Relaxed structures: Im-3m Fe(111) on R-3m CdCl2(0001)

1 cell of Fe(111) on 1 of CdCl2(0001), with [1-10] along [1-210]; the film is strained by −4.9% and −4.9% in the plane and +5.4% along its normal. The learned potential PET-MAD placed the film on the substrate, for up to three pairs of terminations. DFT then relaxed up to 6 Å on each side of the interface, with the rest of the substrate held and the rest of the film rigid, and the same atoms of each slab alone.

The interface (Cd4Cl8Fe14), relaxed in r2SCAN+rVV10:
26
Lattice="3.8401 0 0 -1.9201 3.3256 0 0 0 48" pbc="T T F"
Cl 1.917 1.107 7.028
Cd 1.918 3.325 8.472
Cl -0.002 2.217 9.907
Cl 0 0 12.869
Cd 0 2.217 14.308
Cl 1.92 1.109 15.748
Cl 0 2.217 18.661
Cd 1.92 1.109 20.1
Cl 0 0 21.54
Cl 1.91 1.111 24.408
Cd 3.831 0.001 25.814
Cl -0.006 2.218 27.34
Fe 0.009 2.224 29.765
Fe 1.929 1.116 30.645
Fe 0.01 0.008 31.357
Fe 0.01 2.224 32.295
Fe 1.931 1.115 33.152
Fe 0.011 0.007 34.013
Fe 0.013 2.223 34.88
Fe 1.935 1.114 35.71
Fe 0.015 0.005 36.579
Fe 0.014 2.222 37.447
Fe 1.935 1.114 38.316
Fe 0.015 0.005 39.184
Fe 0.014 2.222 40.053
Fe 1.935 1.114 40.921

The strained slab of Im-3m Fe(111) alone (Fe14), relaxed in r2SCAN+rVV10:
14
Lattice="3.8401 0 0 -1.9201 3.3256 0 0 0 25.6" pbc="T T F"
Fe 0.002 2.23 7.281
Fe 1.923 1.121 8.164
Fe 0.004 0.012 8.864
Fe 0.005 2.228 9.824
Fe 1.926 1.119 10.677
Fe 0.007 0.01 11.531
Fe 0.009 2.226 12.406
Fe 1.931 1.116 13.234
Fe 0.011 0.007 14.103
Fe 0.011 2.224 14.971
Fe 1.931 1.116 15.84
Fe 0.011 0.007 16.708
Fe 0.011 2.224 17.577
Fe 1.931 1.116 18.445
